Relaxed surfaces of Pd13Tl3 (Amm2)

Miller indices refer to the conventional cell with roughly a = 8.2 Å, b = 7.8 Å, c = 8.3 Å. A slab's termination, or an adsorbate's site, needn't be the most stable one. Unless it was free, the lattice is the bulk crystal's, which may come from another functional.

A (111) slab (26 Pd and 6 Tl atoms), relaxed in RPBE with the first 16 atoms held:
32
Lattice="5.7309 0 0 0.3974 10.1468 0 0 0 21.7709" pbc="T T F"
Tl 0.554 6.867 5.607
Tl 4.39 4.005 5.963
Pd 0.115 1.58 6.191
Pd 2.953 1.567 6.177
Pd 1.554 4.183 6.152
Pd 3.364 6.678 6.2
Pd 4.757 9.244 6.18
Pd 1.92 9.259 6.187
Pd 1.558 2.531 8.428
Pd 5.892 5.149 8.35
Pd 0 0 8.461
Pd 2.8 0.003 8.457
Pd 4.391 2.487 8.507
Pd 2.993 5.036 8.516
Pd 1.665 7.621 8.471
Tl 4.492 7.638 8.598
Tl 0.187 3.557 10.705
Tl 4.12 0.774 10.844
Pd 1.288 0.914 10.777
Pd 1.6 6.022 10.786
Pd 5.962 8.489 10.828
Pd 3.023 3.453 10.855
Pd 4.427 5.947 10.869
Pd 3.014 8.482 10.873
Pd 2.637 1.783 13.126
Pd 5.542 1.853 13.069
Pd 1.391 4.382 13.122
Pd 2.936 6.904 13.131
Pd 5.827 6.92 13.089
Pd 1.571 9.462 13.102
Pd 4.446 9.388 13.184
Tl 4.233 4.393 13.636

A (111) slab (26 Pd and 6 Tl atoms), relaxed in RPBE with the first 16 atoms held:
32
Lattice="5.7309 0 0 0.3974 10.1468 0 0 0 21.7709" pbc="T T F"
Tl 4.189 4.396 5.656
Pd 2.607 1.794 6.117
Pd 1.345 4.383 6.142
Pd 2.893 6.918 6.119
Pd 5.782 6.925 6.145
Pd 4.409 9.406 6.068
Pd 1.54 9.47 6.132
Pd 5.509 1.866 6.194
Tl 4.095 0.789 8.424
Pd 2.997 3.436 8.409
Pd 4.391 5.975 8.386
Pd 2.985 8.494 8.387
Pd 5.93 8.499 8.394
Pd 1.268 0.912 8.455
Pd 1.558 6.033 8.455
Tl 0.194 3.565 8.598
Pd 2.957 5.027 10.747
Tl 4.513 7.647 10.701
Pd 2.775 0.006 10.764
Pd 5.697 0.014 10.761
Pd 1.521 2.532 10.832
Pd 4.353 2.528 10.768
Pd 1.654 7.596 10.794
Pd 5.83 5.153 10.915
Pd 1.889 9.265 13.042
Pd 0.076 1.579 13.056
Pd 2.917 1.565 13.066
Pd 1.514 4.186 13.106
Pd 3.335 6.676 13.065
Pd 4.729 9.256 13.072
Tl 4.352 4.005 13.324
Tl 0.53 6.876 13.672

A (111) slab with H added as an adsorbate (1 H, 26 Pd and 6 Tl atoms), relaxed in RPBE with the first 16 atoms held:
33
Lattice="5.7309 0 0 0.3974 10.1468 0 0 0 21.7709" pbc="T T F"
Tl 0.554 6.867 5.607
Tl 4.39 4.005 5.963
Pd 0.115 1.58 6.191
Pd 2.953 1.567 6.177
Pd 1.554 4.183 6.152
Pd 3.364 6.678 6.2
Pd 4.757 9.244 6.18
Pd 1.92 9.259 6.187
Pd 1.558 2.531 8.428
Pd 5.892 5.149 8.35
Pd 0 0 8.461
Pd 2.8 0.003 8.457
Pd 4.391 2.487 8.507
Pd 2.993 5.036 8.516
Pd 1.665 7.621 8.471
Tl 4.492 7.638 8.598
Tl 0.197 3.553 10.703
Tl 4.116 0.77 10.846
Pd 1.287 0.903 10.791
Pd 1.594 6.024 10.789
Pd 5.962 8.491 10.841
Pd 3.035 3.451 10.87
Pd 4.427 5.948 10.873
Pd 3.015 8.473 10.887
Pd 5.518 1.863 13.059
Pd 1.394 4.369 13.123
Pd 2.919 6.868 13.145
Pd 5.817 6.897 13.101
Pd 1.537 9.42 13.143
Pd 2.613 1.78 13.158
Pd 4.429 9.356 13.211
Tl 4.231 4.38 13.645
H 2.573 0.092 13.878

A (111) slab with H added as an adsorbate (1 H, 26 Pd and 6 Tl atoms), relaxed in RPBE with the first 16 atoms held:
33
Lattice="5.7309 0 0 0.3974 10.1468 0 0 0 21.7709" pbc="T T F"
Tl 4.189 4.396 5.656
Pd 2.607 1.794 6.117
Pd 1.345 4.383 6.142
Pd 2.893 6.918 6.119
Pd 5.782 6.925 6.145
Pd 4.409 9.406 6.068
Pd 1.54 9.47 6.132
Pd 5.509 1.866 6.194
Tl 4.095 0.789 8.424
Pd 2.997 3.436 8.409
Pd 4.391 5.975 8.386
Pd 2.985 8.494 8.387
Pd 5.93 8.499 8.394
Pd 1.268 0.912 8.455
Pd 1.558 6.033 8.455
Tl 0.194 3.565 8.598
Tl 4.514 7.638 10.703
Pd 2.782 0.002 10.782
Pd 5.708 0.003 10.773
Pd 1.516 2.526 10.839
Pd 4.35 2.521 10.773
Pd 2.953 5.026 10.76
Pd 1.652 7.589 10.799
Pd 5.828 5.141 10.926
Pd 0.084 1.583 13.067
Pd 2.919 1.576 13.083
Pd 1.516 4.181 13.12
Pd 3.308 6.687 13.112
Pd 1.868 9.274 13.087
Pd 4.738 9.264 13.116
Tl 4.346 4.004 13.34
Tl 0.499 6.845 13.666
H 3.3 8.441 13.796

A (111) slab with H added as an adsorbate (1 H, 26 Pd and 6 Tl atoms), relaxed in RPBE with the first 16 atoms held:
33
Lattice="5.7309 0 0 0.3974 10.1468 0 0 0 21.7709" pbc="T T F"
Tl 0.554 6.867 5.607
Tl 4.39 4.005 5.963
Pd 0.115 1.58 6.191
Pd 2.953 1.567 6.177
Pd 1.554 4.183 6.152
Pd 3.364 6.678 6.2
Pd 4.757 9.244 6.18
Pd 1.92 9.259 6.187
Pd 1.558 2.531 8.428
Pd 5.892 5.149 8.35
Pd 0 0 8.461
Pd 2.8 0.003 8.457
Pd 4.391 2.487 8.507
Pd 2.993 5.036 8.516
Pd 1.665 7.621 8.471
Tl 4.492 7.638 8.598
Tl 0.19 3.563 10.71
Tl 4.119 0.772 10.843
Pd 1.286 0.915 10.774
Pd 1.596 6.028 10.799
Pd 5.955 8.481 10.839
Pd 3.021 3.448 10.863
Pd 4.421 5.951 10.874
Pd 3.013 8.477 10.881
Pd 2.636 1.769 13.131
Pd 5.545 1.841 13.067
Pd 5.783 6.921 13.15
Pd 1.561 9.463 13.098
Pd 1.387 4.347 13.191
Pd 2.931 6.901 13.189
Pd 4.433 9.369 13.183
Tl 4.224 4.352 13.634
H 1.47 6.081 13.83

A (111) slab with OH added as an adsorbate (1 H, 1 O, 26 Pd and 6 Tl atoms), relaxed in RPBE with the first 16 atoms held:
34
Lattice="5.7309 0 0 0.3974 10.1468 0 0 0 21.7709" pbc="T T F"
Tl 0.554 6.867 5.607
Tl 4.39 4.005 5.963
Pd 0.115 1.58 6.191
Pd 2.953 1.567 6.177
Pd 1.554 4.183 6.152
Pd 3.364 6.678 6.2
Pd 4.757 9.244 6.18
Pd 1.92 9.259 6.187
Pd 1.558 2.531 8.428
Pd 5.892 5.149 8.35
Pd 0 0 8.461
Pd 2.8 0.003 8.457
Pd 4.391 2.487 8.507
Pd 2.993 5.036 8.516
Pd 1.665 7.621 8.471
Tl 4.492 7.638 8.598
Tl 0.183 3.551 10.681
Tl 4.113 0.747 10.844
Pd 1.289 0.876 10.783
Pd 4.395 5.942 10.84
Pd 1.579 6.011 10.771
Pd 5.939 8.467 10.849
Pd 3.022 3.43 10.858
Pd 2.996 8.483 10.979
Pd 5.545 1.908 12.989
Pd 2.648 1.746 13.124
Pd 1.404 4.316 13.11
Pd 2.885 6.775 13.133
Pd 5.775 6.757 13.073
Pd 4.398 9.268 13.236
Pd 1.576 9.354 13.184
Tl 4.22 4.326 13.665
O 5.881 9.464 14.775
H 5.472 0.243 15.083

A (111) slab with OH added as an adsorbate (1 H, 1 O, 26 Pd and 6 Tl atoms), relaxed in RPBE with the first 16 atoms held:
34
Lattice="5.7309 0 0 0.3974 10.1468 0 0 0 21.7709" pbc="T T F"
Tl 0.554 6.867 5.607
Tl 4.39 4.005 5.963
Pd 0.115 1.58 6.191
Pd 2.953 1.567 6.177
Pd 1.554 4.183 6.152
Pd 3.364 6.678 6.2
Pd 4.757 9.244 6.18
Pd 1.92 9.259 6.187
Pd 1.558 2.531 8.428
Pd 5.892 5.149 8.35
Pd 0 0 8.461
Pd 2.8 0.003 8.457
Pd 4.391 2.487 8.507
Pd 2.993 5.036 8.516
Pd 1.665 7.621 8.471
Tl 4.492 7.638 8.598
Tl 0.188 3.548 10.692
Pd 1.309 0.895 10.793
Pd 1.591 6.028 10.771
Tl 4.126 0.771 10.864
Pd 3.018 3.447 10.862
Pd 4.427 5.942 10.852
Pd 3.03 8.474 10.879
Pd 5.968 8.496 10.895
Pd 5.605 1.889 13.039
Pd 1.414 4.393 13.094
Pd 2.945 6.825 13.117
Pd 5.816 6.818 13.097
Pd 2.713 1.906 13.16
Pd 1.521 9.325 13.16
Pd 4.524 9.288 13.218
Tl 4.263 4.367 13.656
O 2.592 0.073 14.487
H 2.958 10.064 15.444

A (111) slab with OH added as an adsorbate (1 H, 1 O, 26 Pd and 6 Tl atoms), relaxed in RPBE with the first 16 atoms held:
34
Lattice="5.7309 0 0 0.3974 10.1468 0 0 0 21.7709" pbc="T T F"
Tl 4.189 4.396 5.656
Pd 2.607 1.794 6.117
Pd 1.345 4.383 6.142
Pd 2.893 6.918 6.119
Pd 5.782 6.925 6.145
Pd 4.409 9.406 6.068
Pd 1.54 9.47 6.132
Pd 5.509 1.866 6.194
Tl 4.095 0.789 8.424
Pd 2.997 3.436 8.409
Pd 4.391 5.975 8.386
Pd 2.985 8.494 8.387
Pd 5.93 8.499 8.394
Pd 1.268 0.912 8.455
Pd 1.558 6.033 8.455
Tl 0.194 3.565 8.598
Pd 2.948 5.026 10.734
Tl 4.502 7.647 10.69
Pd 2.765 0.017 10.771
Pd 5.693 0.027 10.757
Pd 1.495 2.53 10.827
Pd 1.645 7.607 10.813
Pd 4.334 2.522 10.852
Pd 5.815 5.155 10.9
Pd 1.871 9.172 13.046
Pd 4.709 9.222 13.031
Pd 2.969 1.633 13.097
Pd 5.766 1.645 13.092
Pd 1.515 4.238 13.08
Pd 3.307 6.656 13.059
Tl 4.352 4.059 13.354
Tl 0.482 6.85 13.685
O 1.514 0.744 14.471
H 1.526 0.792 15.439
